Relaxed structures: amorphous SiO2/HfO2 with an oxide layer of 75% W and 25% Ta

Each slab has the added oxide between SiO2 below and HfO2 above. Learned potentials melted, quenched and relaxed it. DFT then relaxed only its middle, for up to 12 steps.

A slab (Hf24O119Si24Ta2W6), relaxed in r2SCAN:
175
Lattice="10.5 0 0 0 10.5 0 0 0 30" pbc="T T F"
O 9.453 3.037 5.043
O 6.88 1.986 5.053
O 0.9 5.006 5.147
O 8.8 5.603 5.268
O 7.811 8.13 5.289
O 8.746 0.333 5.426
O 3.539 5.602 5.445
O 6.226 5.941 5.547
Si 8.409 1.913 5.629
O 4.389 0.881 5.706
Si 9.922 4.499 5.663
O 1.839 7.519 5.657
O 4.967 3.49 5.752
Si 2.026 5.938 5.91
Si 7.684 6.596 5.89
Si 5.539 1.998 5.976
O 10.185 8.838 5.976
Si 8.664 9.329 6.037
O 2.057 10.131 5.958
Si 4.941 5.082 6.063
Si 1.22 8.806 6.4
Si 3.386 0.126 6.747
O 8.416 2.32 7.2
O 10.035 4.465 7.292
O 3.985 9.291 7.433
O 5.978 1.661 7.522
O 1.813 5.718 7.511
O 7.998 6.759 7.504
O 8.048 9.364 7.557
O 4.933 5.23 7.667
O 3.024 1.074 7.991
O 1.264 8.725 8.022
O 1.68 3.224 8.089
Si 0.859 4.606 8.206
O 5.887 7.891 8.216
Si 7.259 2.281 8.316
Si 7.469 8.053 8.356
Si 4.512 8.521 8.734
O 6.736 3.735 8.815
Si 2.778 2.377 8.903
Si 5.261 4.362 8.979
O 4.129 3.219 9.177
O 3.679 7.336 9.512
Si 0.759 8.971 9.514
O 7.883 1.569 9.626
O 9.788 9.643 9.591
O 0.509 4.876 9.714
O 7.752 8.196 9.941
O 4.722 9.642 9.91
O 0.636 7.533 10.229
O 5.283 5.348 10.257
O 2.171 2.013 10.363
O 1.677 9.996 10.37
Si 8.729 9.217 10.747
Si 4.341 6.531 10.796
O 9.221 3.301 10.904
Si 8.719 1.708 11.056
Si 10.252 4.477 11.08
Si 1.353 0.882 11.167
O 10.283 1.159 11.313
O 8.1 0.001 11.472
O 9.472 5.84 11.502
Si 4.807 9.238 11.466
Si 10.37 7.174 11.62
O 5.261 7.666 11.569
O 3.263 5.846 11.79
O 9.428 8.421 11.979
O 1.01 4.327 12.14
O 5.561 10.493 12.154
O 3.382 9.12 12.284
O 7.746 2.061 12.439
O 1.979 0.747 12.693
Si 1.944 5.558 12.674
O 1.042 6.908 12.683
W 6.929 0.655 13.305
O 6.752 9.191 13.841
W 2.757 9.955 13.815
O 5.845 1.501 14.291
O 2.214 5.321 14.255
O 1.481 8.977 14.299
O 8.274 0.422 14.732
O 4.284 9.272 14.781
O 2.689 0.767 15.31
O 10.063 6.72 15.315
W 5.976 8.544 15.329
O 7.284 7.254 15.38
O 0.067 3.722 15.469
Ta 0.852 5.394 15.595
O 0.068 0.398 16.232
O 4.875 7.117 16.165
O 4.671 4.387 16.278
W 8.858 0.03 16.449
O 9.053 8.758 16.405
O 6.601 9.623 16.578
Ta 8.638 6.769 16.756
W 1.994 0.533 16.959
O 8.298 1.863 17.035
O 1.888 5.519 17.13
O 9.719 5.29 17.247
O 7.074 5.553 17.154
W 5.248 5.661 17.229
Hf 9.835 3.271 17.325
O 2.067 9.263 17.309
O 1.128 2.176 17.474
O 3.269 1.105 18.047
O 8.691 10.372 18.428
O 8.509 7.465 18.529
O 4.168 5.69 18.731
O 5.845 7.602 18.738
O 5.739 3.355 18.768
O 8.484 3.631 18.837
O 6.149 0.258 19.026
Hf 7.218 2.065 18.991
O 0.554 7.225 18.958
O 0.937 0.221 19.118
O 0.478 3.819 19.052
Hf 1.853 5.556 19.157
Hf 7.195 8.992 19.188
Hf 1.822 8.783 19.357
Hf 1.899 2.209 19.486
O 2.837 3.968 19.936
O 3.635 9.331 19.934
O 2.76 7.067 20.159
Hf 4.75 7.223 20.37
Hf 9.843 0.189 20.483
Hf 4.814 0.273 20.549
O 8.64 1.8 20.493
Hf 4.766 3.664 20.456
Hf 9.67 7.144 20.496
O 3.514 1.756 20.595
Hf 9.569 3.882 20.568
O 8.559 5.561 20.72
O 8.633 8.99 20.652
O 0.602 5.487 20.948
O 0.628 1.966 21.005
O 6.041 2.048 20.971
O 5.577 5.468 20.998
O 5.979 8.925 20.972
O 0.661 8.978 20.998
O 4.73 0.223 22.641
O 9.979 0.221 22.638
O 4.729 3.721 22.642
O 9.978 3.716 22.634
O 4.729 7.221 22.641
O 9.977 7.219 22.634
O 2.01 0.22 22.832
O 7.259 0.225 22.836
O 2.009 3.722 22.829
O 7.258 3.723 22.835
O 2.008 7.22 22.834
O 7.258 7.224 22.841
Hf 0.894 1.97 23.115
Hf 6.144 1.974 23.125
Hf 0.896 5.469 23.116
Hf 6.146 5.473 23.126
Hf 0.896 8.97 23.117
Hf 6.147 8.975 23.124
Hf 3.482 0.22 24.224
Hf 8.733 0.223 24.224
Hf 3.48 3.72 24.224
Hf 8.734 3.72 24.222
Hf 3.482 7.219 24.226
Hf 8.736 7.221 24.225
O 2.337 1.973 24.641
O 4.779 1.97 24.601
O 7.588 1.974 24.649
O 10.032 1.971 24.594
O 2.337 5.47 24.646
O 4.78 5.472 24.6
O 10.032 5.469 24.591
O 2.338 8.971 24.647
O 4.78 8.97 24.597
O 10.032 8.966 24.593
O 7.59 5.471 24.652
O 7.59 8.977 24.651

A slab (Hf24O119Si24Ta2W6), relaxed in r2SCAN:
175
Lattice="10.5 0 0 0 10.5 0 0 0 31" pbc="T T F"
O 8.882 0.385 5.203
O 0.942 1.291 5.297
O 3.593 0.827 5.43
O 0.524 9.231 5.426
O 6.196 0.616 5.516
O 0.556 6.672 5.658
Si 10.387 0.167 5.783
O 2.601 3.229 5.939
Si 7.65 1.052 6.049
Si 2.325 1.642 6.039
O 7.774 2.646 5.996
O 9.667 4.363 6.154
O 2.803 8.039 6.162
O 5.389 7.23 6.345
Si 1.197 8.036 6.279
Si 4.857 0.524 6.414
O 7.023 5.058 6.419
Si 0.125 5.529 6.724
Si 8.195 3.984 6.775
O 4.294 5.002 6.75
Si 5.708 5.776 7.007
Si 4.173 8.086 7.023
O 4.696 9.592 7.115
Si 2.924 4.26 7.154
O 10.269 0.291 7.394
O 1.544 5.079 7.384
O 7.701 0.554 7.601
O 2.305 1.253 7.643
O 4.858 1.587 7.672
O 9.619 6.216 7.818
O 0.794 8.129 7.876
O 8.791 8.791 8.298
Si 8.999 10.402 8.304
O 8.339 3.732 8.372
Si 3.509 1.893 8.549
O 3.883 7.493 8.517
O 3.242 3.494 8.559
O 5.988 5.991 8.595
Si 9.894 7.629 8.554
Si 5.064 6.976 9.539
O 9.242 0.501 9.752
O 3.641 1.309 10.031
Si 8.476 3.738 9.972
O 9.97 7.265 10.118
O 6.003 8.199 10.067
O 10.003 3.383 10.385
O 7.593 2.461 10.564
O 8.213 5.22 10.625
O 4.352 6.228 10.805
Si 8.306 1.022 10.964
O 1.466 2.034 11.244
Si 9.028 6.524 11.215
O 7.319 10.278 11.281
Si 6.801 8.725 11.391
Si 2.882 1.321 11.46
Si 0.031 2.553 11.68
O 7.974 7.648 11.715
O 2.05 5.255 11.83
O 2.524 7.814 11.91
O 2.499 10.321 11.876
Si 3.232 6.37 11.967
O 9.422 1.422 12.088
O 10.036 6.068 12.406
O 3.789 1.994 12.602
O 5.716 8.713 12.57
Si 0.763 5.097 12.817
O 0.215 3.588 12.905
Si 2.429 9.093 12.879
O 3.813 6.271 13.493
O 1.01 9.017 13.692
O 3.599 9.207 13.992
Si 5.233 9.329 13.975
O 5.646 0.369 14.177
O 1.339 5.431 14.32
Hf 4.635 2.044 14.371
O 8.782 9.401 14.452
O 3.517 3.885 14.631
O 0.124 0.955 14.817
O 6.163 3.314 14.985
W 10.374 9.769 14.961
W 3.419 5.521 15.214
O 5.814 8.4 15.156
O 9.473 6.5 15.369
O 5.109 5.837 15.762
O 2.078 7.11 15.825
O 3.612 1.486 15.927
W 0.449 5.973 16.041
O 0.312 4.162 16.468
Ta 6.513 3.767 16.714
O 0.481 9.143 16.686
Hf 5.816 7.546 16.843
O 9.011 0.115 16.939
O 8.452 3.603 17.05
O 2.853 5.034 16.954
O 6.749 1.756 17.155
O 0.82 1.765 17.47
O 4.089 7.837 17.549
O 4.909 3.711 17.572
O 6.87 5.689 17.558
O 6.6 9.383 17.59
Hf 2.993 1.44 17.742
O 0.394 6.686 17.676
W 10.03 3.096 17.821
Hf 2.105 7.976 17.807
W 7.532 0.341 17.96
O 2.359 10.107 17.97
Hf 0.164 10.417 18.322
O 9.12 1.757 18.814
O 4.593 1.171 18.864
Hf 3.632 4.71 18.935
O 2.526 3.024 19.162
O 10.484 4.069 19.212
O 7.811 7.481 19.245
O 2.402 6.345 19.278
O 8.899 9.894 19.408
W 6.95 5.932 19.534
O 5.171 6.125 19.514
O 0.942 8.766 19.461
O 6.893 0.848 19.692
O 7.933 4.409 19.669
O 5.178 3.579 20.017
O 1.059 0.913 20.105
Ta 5.261 1.863 20.466
Hf 8.598 0.919 20.995
Hf 1.647 2.742 21.038
O 10.095 6.546 21.016
Hf 8.815 8.235 20.986
O 3.08 4.583 21.149
Hf 1.68 6.229 21.14
Hf 1.559 9.755 21.143
O 3.439 1.174 21.227
Hf 9.338 4.492 21.214
O 9.893 2.508 21.286
O 7.29 6.218 21.396
O 7.053 2.281 21.501
O 2.67 8.017 21.477
O 7.416 9.63 21.562
O 10.148 9.637 21.604
O 0.752 4.461 21.745
O 4.872 2.705 22.607
O 4.864 6.221 22.657
O 4.837 9.691 22.673
O 8.353 4.405 23.018
O 8.365 0.936 23.111
O 2.366 2.655 23.109
Hf 3.886 4.487 23.146
O 8.377 7.849 23.069
O 2.411 6.171 23.198
Hf 3.897 7.939 23.192
O 2.316 9.906 23.153
Hf 3.919 0.934 23.266
Hf 6.812 2.697 23.476
Hf 6.811 6.201 23.476
Hf 6.812 9.698 23.479
O 5.922 0.948 24.101
O 10.397 2.688 24.132
O 5.923 4.448 24.094
O 10.396 6.194 24.135
O 5.921 7.948 24.102
O 10.396 9.692 24.144
Hf 9.334 0.946 24.848
Hf 9.335 4.447 24.836
Hf 9.334 7.946 24.844
O 2.974 0.944 25.022
O 2.976 4.448 25.02
O 2.978 7.946 25.032
Hf 1.648 2.693 25.069
Hf 1.649 6.195 25.071
Hf 1.649 9.692 25.074
O 8.12 2.696 25.195
O 8.118 6.19 25.191
O 8.117 9.692 25.201
O 0.608 0.946 25.918
O 0.609 4.441 25.908
O 0.607 7.941 25.916

A slab (Hf24O119Si24Ta2W6), relaxed in r2SCAN:
175
Lattice="10.5 0 0 0 10.5 0 0 0 30" pbc="T T F"
O 8.595 2.858 5.02
O 0.786 3.398 5.197
O 10.207 0.818 5.285
O 5.875 2.416 5.342
O 2.65 5.409 5.359
O 3.262 2.797 5.495
Si 10.053 2.413 5.623
O 3.583 8.041 5.569
O 1.741 9.798 5.561
O 4.184 0.282 5.781
Si 7.246 3.088 5.922
Si 2.167 3.931 5.9
Si 4.482 1.883 6.026
O 9.866 8.601 5.979
O 5.073 6.066 6.133
Si 0.245 10.005 6.095
O 7.181 4.684 6.204
Si 3.532 6.531 6.173
O 7.477 7.368 6.17
Si 3.209 9.513 6.156
Si 6.567 6.095 6.707
Si 8.673 8.107 7.003
O 10.048 2.59 7.233
O 7.49 2.323 7.331
O 2.063 4.099 7.534
O 4.572 2.184 7.615
O 2.935 6.519 7.693
O 0.291 10.341 7.685
O 3.147 9.309 7.759
O 8.343 9.506 7.798
Si 8.811 2.454 8.253
O 6.499 6.269 8.328
O 8.938 7.068 8.272
Si 2.335 5.307 8.605
Si 9.527 10.202 8.695
O 9.055 1.153 9.195
Si 4.899 1.685 9.179
O 8.947 3.768 9.162
Si 7.664 6.805 9.322
Si 3.319 9.454 9.336
O 1.047 5.772 9.43
O 4.274 0.236 9.471
O 3.537 5 9.658
O 6.464 1.676 9.773
O 4.24 8.225 9.774
O 9.875 9.188 9.856
O 6.896 7.986 10.171
O 4.078 2.545 10.28
O 1.964 9.431 10.283
O 8.07 5.764 10.461
Si 8.83 4.36 10.669
Si 5.409 7.959 10.84
Si 0.528 8.965 10.95
Si 0.866 5.886 11.049
Si 3.806 5.385 11.211
Si 7.147 1.835 11.297
O 7.975 3.223 11.428
O 10.257 4.741 11.375
O 4.94 6.515 11.384
O 0.469 7.414 11.389
O 2.302 5.675 11.787
O 8.149 0.695 11.905
Si 4.413 2.652 11.86
O 4.465 4.235 12.139
O 5.294 9.046 12.059
O 5.815 1.919 12.228
O 10.483 9.84 12.196
O 3.287 2.034 12.827
Si 9.136 10.412 12.954
O 8.173 5.382 13.235
O 6.138 7.171 13.665
O 8.283 9.358 13.825
Ta 4.904 8.857 13.924
O 9.917 0.801 14.115
O 4.195 0.084 14.266
O 7.159 3.231 14.322
O 3.402 7.806 14.261
Si 3.41 1.52 14.35
O 0.918 6.099 14.395
W 7.336 6.141 14.503
O 1.891 1.178 14.795
O 1.163 8.9 14.935
O 7.147 0.642 15.088
O 8.382 7.437 15.194
W 2.067 6.913 15.329
O 4.083 2.62 15.35
W 0.584 10.487 15.415
O 5.879 8.919 15.508
O 6.055 5.31 15.637
W 7.492 2.269 15.678
O 3.23 5.587 15.845
Ta 7.788 9.2 15.818
O 8.839 5.152 15.966
O 9.213 2.551 16.239
O 9.456 10.015 16.288
Hf 4.634 4.242 16.396
O 6.421 3 17.013
O 1.356 7.165 16.958
O 1.282 0.2 17.064
O 0.894 3.86 17.085
W 9.658 4.246 17.199
O 6.987 0.057 17.416
O 7.579 8.066 17.457
O 4.76 4.556 18.442
O 8.682 3.475 18.573
O 10.091 5.578 18.596
O 5.166 1.637 18.822
O 2.577 1.875 18.832
O 2.514 8.851 18.843
O 5.232 9.038 18.815
O 2.279 5.323 18.922
O 0.017 8.885 18.883
W 6.286 0.143 19.011
O 0.1 1.837 18.975
Hf 1.317 7.168 19.045
Hf 1.278 0.097 19.079
O 7.186 5.465 19.064
Hf 6.741 7.461 19.124
Hf 1.433 3.469 19.17
Hf 6.559 3.53 19.181
O 7.468 1.487 19.69
O 7.544 9.439 19.834
Hf 3.846 5.299 20.289
Hf 8.96 5.339 20.349
Hf 3.854 1.805 20.419
Hf 9.237 2.097 20.401
Hf 3.83 8.821 20.372
Hf 9.35 8.788 20.447
O 2.761 7.076 20.584
O 5.251 7.071 20.626
O 8.096 7.166 20.584
O 2.678 0.1 20.651
O 2.77 3.578 20.717
O 5.252 0.108 20.845
O 10.287 0.15 20.82
O 5.28 3.581 20.797
O 0.041 3.746 20.754
O 0.076 7.068 20.79
O 7.923 3.69 20.863
O 4.133 1.87 22.495
O 9.383 1.876 22.489
O 4.129 5.374 22.493
O 9.378 5.376 22.491
O 4.132 8.874 22.496
O 9.381 8.868 22.493
O 1.409 1.869 22.692
O 6.66 1.87 22.682
O 1.407 5.37 22.696
O 6.656 5.37 22.683
O 1.409 8.864 22.694
O 6.658 8.871 22.684
Hf 0.296 0.117 22.976
Hf 5.542 0.121 22.977
Hf 0.294 3.62 22.977
Hf 5.543 3.62 22.974
Hf 0.292 7.117 22.983
Hf 5.542 7.12 22.973
Hf 2.88 1.868 24.081
Hf 8.13 1.87 24.073
Hf 2.881 5.368 24.082
Hf 8.127 5.37 24.074
Hf 2.88 8.867 24.083
Hf 8.127 8.869 24.075
O 9.421 0.123 24.443
O 4.173 3.619 24.447
O 9.421 3.622 24.446
O 4.176 7.12 24.45
O 1.731 0.116 24.506
O 4.173 0.122 24.453
O 6.981 0.121 24.501
O 1.731 3.619 24.508
O 6.979 3.62 24.5
O 1.733 7.117 24.514
O 6.98 7.12 24.499
O 9.421 7.119 24.454

A slab (Hf24O119Si24Ta2W6), relaxed in r2SCAN:
175
Lattice="10.5 0 0 0 10.5 0 0 0 31" pbc="T T F"
O 2.804 2.815 5.5
O 8.186 3.61 5.481
O 5.684 2.677 5.647
O 4.209 0.537 5.711
O 9.304 6.249 5.738
O 0.268 4.088 5.821
O 7.726 0.898 5.865
O 0.856 7.983 5.922
Si 4.201 2.12 6.073
O 6.186 9.282 6.143
Si 7.235 2.443 6.156
Si 9.264 4.665 6.154
O 3.549 8.567 6.231
O 8.827 8.846 6.164
Si 1.425 3.113 6.392
Si 9.853 7.605 6.474
Si 4.667 9.713 6.532
Si 7.643 9.903 6.557
O 0.707 1.694 6.785
Si 2.077 8.446 6.906
O 1.689 9.894 7.511
O 4.124 2.274 7.679
O 8.797 4.752 7.709
O 7.365 2.613 7.778
O 1.978 3.761 7.777
Si 0.971 0.713 8.068
O 2.145 7.383 8.139
O 10.065 7.369 8.1
O 4.688 10.034 8.12
O 7.71 10.076 8.167
Si 2.926 2.761 8.646
Si 7.881 3.848 8.696
O 10.11 0.345 8.831
O 1.993 1.491 9.076
Si 0.854 7.152 9.103
O 6.559 4.532 9.318
Si 8.711 10.256 9.402
Si 4.578 9.859 9.734
O 3.521 3.621 9.839
O 8.875 3.491 9.933
O 0.954 5.764 9.933
O 8.558 8.805 10.152
O 3.465 8.887 10.246
O 6.639 6.886 10.292
O 0.723 8.311 10.273
O 4.507 0.91 10.35
O 6.037 9.43 10.376
O 8.257 0.81 10.54
Si 6.415 5.358 10.701
Si 7.117 8.336 10.763
Si 3.753 4.045 11.354
O 4.979 5.105 11.403
Si 8.892 3.916 11.5
Si 1.075 5.477 11.531
O 7.599 4.881 11.71
Si 4.806 1.341 11.862
O 2.385 4.643 11.948
Si 0.862 8.362 11.877
Si 7.925 1.238 12.048
O 10.247 4.661 11.96
O 6.365 1.592 12.185
O 4.077 2.737 12.238
O 8.785 2.566 12.396
O 1.228 6.856 12.374
O 7.336 8.248 12.388
O 1.865 9.477 12.492
O 9.963 8.701 12.62
O 4.255 0.214 12.893
O 8.293 0.109 13.154
Si 8.502 9 13.196
Si 2.946 10.058 13.513
O 2.187 0.754 14.407
O 8.002 4.531 14.355
O 3.427 8.927 14.581
O 8.463 8.496 14.773
O 5.115 3.984 15.122
O 6.048 6.511 15.148
O 2.398 3.155 15.299
O 10.31 0.229 15.496
W 6.83 4.689 15.549
W 1.005 1.558 15.587
O 0.844 7.926 15.613
O 3.129 5.771 15.694
O 10.477 3.041 15.865
Hf 2.703 7.791 15.925
W 3.586 4.104 16.19
Hf 9.732 8.892 16.151
O 6.167 9.174 16.462
O 7.239 3.326 16.724
W 6.223 7.446 16.717
O 3.911 2.151 17.049
O 7.451 5.855 16.962
O 1.448 1.469 17.287
O 4.58 7.14 17.402
O 8.652 9.963 17.508
O 2.684 8.817 17.619
O 4.749 4.328 17.792
O 2.237 4.425 17.812
O 9.705 7.549 17.82
Hf 0.474 3.408 17.886
O 6.213 1.026 18.044
O 9.304 2.211 18.33
O 9.556 4.821 18.305
O 7.245 7.823 18.306
W 4.709 2.027 18.617
Hf 7.875 3.631 18.58
Ta 7.163 9.946 18.56
W 8.892 6.636 19.117
Hf 3.726 8.195 19.107
O 4.025 0.625 19.412
Hf 3.584 5.01 19.371
O 6.128 3.014 19.607
O 7.474 5.403 19.641
O 5.481 9.259 19.556
O 2.345 6.678 19.67
O 0.888 2.767 19.804
O 3.601 3.04 19.919
O 4.905 6.49 19.899
O 0.379 10.227 19.866
O 7.98 0.188 20.049
Hf 9.731 1.323 20.113
O 10.36 6.341 20.156
O 8.191 7.574 20.564
O 8.487 2.935 20.686
O 3.065 9.039 20.811
Hf 6.427 6.66 21.158
O 2.8 4.864 21.306
Hf 4.672 10.153 21.337
Ta 1.314 6.271 21.351
Hf 2.038 2.861 21.459
Hf 6.768 2.974 21.538
Hf 1.415 10.024 21.462
O 2.882 1.001 21.666
O 5.762 1.279 21.895
O 0.364 1.352 21.916
O 6.042 4.786 21.916
O 0.85 8.083 21.946
O 5.596 8.336 21.944
O 0.521 4.668 21.974
O 4.117 2.982 23.562
O 9.368 2.99 23.565
O 4.123 6.488 23.561
O 9.371 6.486 23.567
O 4.121 9.993 23.565
O 9.372 9.987 23.566
O 1.396 2.988 23.761
O 6.646 2.985 23.759
O 1.398 6.486 23.755
O 6.649 6.488 23.762
O 1.398 9.987 23.763
O 6.65 9.988 23.756
Hf 0.284 1.236 24.049
Hf 5.531 1.236 24.049
Hf 0.282 4.737 24.05
Hf 5.535 4.736 24.045
Hf 0.284 8.236 24.05
Hf 5.536 8.238 24.047
Hf 2.869 2.985 25.149
Hf 8.117 2.986 25.149
Hf 2.87 6.485 25.144
Hf 8.119 9.986 25.149
Hf 8.121 6.486 25.152
Hf 2.87 9.986 25.151
O 4.163 1.238 25.525
O 9.411 1.239 25.52
O 4.164 4.736 25.515
O 9.414 4.738 25.525
O 4.164 8.238 25.517
O 9.414 8.236 25.523
O 1.721 1.237 25.577
O 6.97 1.236 25.576
O 1.723 4.739 25.575
O 6.972 4.736 25.574
O 1.723 8.234 25.576
O 6.973 8.24 25.577

A slab (Hf24O119Si24Ta2W6), relaxed in r2SCAN:
175
Lattice="10.5 0 0 0 10.5 0 0 0 30" pbc="T T F"
O 7.322 1.73 5.056
O 6.641 9.567 5.135
O 9.236 10.458 5.164
O 7.495 7.1 5.321
O 0.609 8.67 5.28
O 7.77 4.581 5.373
O 1.306 0.767 5.524
Si 7.697 0.242 5.608
O 10.034 6.24 5.587
O 4.83 7.526 5.723
O 2.22 6.694 5.781
Si 0.179 10.134 5.819
Si 6.352 8.117 5.867
O 3.028 2.708 5.994
Si 7.357 3.101 5.962
Si 8.454 5.959 5.963
O 4.219 4.967 6.083
Si 0.727 7.261 6.081
Si 3.73 6.478 6.348
O 5.844 3.1 6.579
Si 1.938 1.7 6.696
Si 4.263 3.494 6.75
O 8.655 2.882 6.891
O 7.672 0.173 7.242
O 0.143 10.117 7.449
O 0.671 2.4 7.497
O 6.643 8.289 7.45
O 8.443 6.073 7.597
O 0.541 7.594 7.681
O 2.887 0.908 7.782
O 3.634 6.554 7.945
Si 9.725 2.888 8.078
O 3.903 3.24 8.342
Si 7.491 9.409 8.251
Si 0.024 8.908 8.53
O 10.012 4.357 8.713
O 8.899 8.856 8.803
Si 3.389 1.868 9.018
Si 9.082 5.645 8.986
O 9.144 2.072 9.356
O 6.524 9.856 9.472
Si 3.351 6.28 9.566
O 0.844 9.295 9.834
O 4.593 1.189 9.867
O 2.099 2.403 9.86
O 7.817 5.302 9.942
O 10.005 6.643 9.862
O 2.291 7.342 10.069
O 2.912 4.776 10.168
O 4.819 6.422 10.329
Si 5.921 0.454 10.475
O 7.121 1.452 10.883
Si 8.611 2.075 10.887
Si 1.857 3.707 10.857
Si 1.694 8.661 11.106
O 0.733 4.806 11.319
Si 0.019 6.286 11.375
Si 7.982 5.028 11.529
O 3.248 8.838 11.65
O 8.4 3.483 11.668
O 9.751 1.324 11.752
Si 5.254 6.287 11.857
O 5.464 10.267 11.866
O 0.758 7.582 11.996
O 1.359 10.249 12.023
O 1.622 2.623 12.159
O 6.545 5.372 12.191
O 9.133 5.953 12.203
Si 0.782 1.191 12.307
Si 4.562 9.091 12.471
O 5.422 7.716 12.579
O 4.072 5.464 12.731
O 8.282 8.667 13.176
O 0.486 1.253 14.015
O 4.229 9.513 14.029
W 4.053 4.919 14.479
O 8.137 2.439 14.609
O 4.983 3.4 14.719
W 8.753 8.784 14.797
O 2.368 4.626 14.939
O 10.379 8.09 14.896
O 8.848 0.056 15.147
W 9.821 1.885 15.226
O 5.662 0.925 15.388
O 2.921 1.318 15.439
O 4.762 6.159 15.434
W 4.04 0.035 15.54
O 0.015 3.522 15.501
Ta 6.608 2.628 15.71
O 2.071 9.36 15.675
O 6.963 4.54 15.845
O 7.522 7.732 15.783
O 1.168 6.569 16.501
W 1.072 8.371 16.709
Hf 1.315 4.668 16.764
Ta 7.325 6.106 16.82
O 10.1 1.484 16.95
O 4.2 9.691 17.127
O 9.043 5.553 17.215
O 7.389 2.16 17.283
O 9.983 9.044 17.257
O 4.401 2.17 17.472
O 3.097 4.8 17.551
O 6.083 5.728 18.126
O 2.114 8.483 18.215
Hf 8.864 1.677 18.682
O 0.552 4.274 18.663
O 7.91 7.308 18.758
O 7.865 10.433 18.789
O 5.328 0.307 19.1
O 5.579 3.54 19.14
Hf 4.272 5.262 19.076
O 10.322 0.274 19.234
W 4.382 1.974 19.19
O 8.533 3.659 19.233
O 10.499 7.238 19.162
O 4.673 7.355 19.216
Hf 3.949 9.204 19.165
Hf 9.286 5.562 19.261
Hf 9.222 8.935 19.279
O 2.886 0.75 19.455
O 3.172 3.286 19.848
O 2.578 5.749 20.25
Hf 6.501 7.202 20.412
Hf 1.387 3.937 20.488
Hf 6.746 0.099 20.566
Hf 1.261 0.221 20.561
O 7.898 1.791 20.6
Hf 6.952 3.695 20.594
Hf 1.42 7.333 20.565
O 7.836 5.592 20.703
O 2.565 8.992 20.671
O 7.826 8.847 20.791
O 0.541 2.117 20.949
O 5.355 1.938 21.003
O 5.352 5.445 20.969
O 0.09 5.479 21.02
O 0.039 9.009 21.014
O 5.303 9.038 20.956
O 6.518 7.253 22.649
O 1.27 0.254 22.661
O 6.519 0.254 22.651
O 1.268 3.752 22.658
O 6.517 3.757 22.651
O 1.27 7.258 22.657
O 3.991 0.258 22.844
O 3.987 3.755 22.843
O 9.24 7.258 22.846
O 9.244 0.255 22.851
O 9.242 3.756 22.851
O 3.992 7.255 22.851
Hf 5.107 2.007 23.13
Hf 10.359 2.006 23.143
Hf 5.105 5.504 23.133
Hf 10.355 5.508 23.136
Hf 5.108 9.007 23.131
Hf 10.36 9.005 23.142
Hf 2.526 0.254 24.242
Hf 7.771 0.254 24.237
Hf 2.521 3.753 24.241
Hf 7.768 3.755 24.237
Hf 2.521 7.255 24.241
Hf 7.768 7.255 24.236
O 1.227 2.006 24.619
O 6.475 2.008 24.604
O 1.223 5.509 24.609
O 6.471 5.506 24.608
O 1.229 9.004 24.616
O 6.475 9.006 24.605
O 3.671 2.005 24.66
O 8.916 2.005 24.664
O 3.666 5.501 24.661
O 8.914 5.508 24.66
O 3.672 9.008 24.66
O 8.917 9.003 24.664
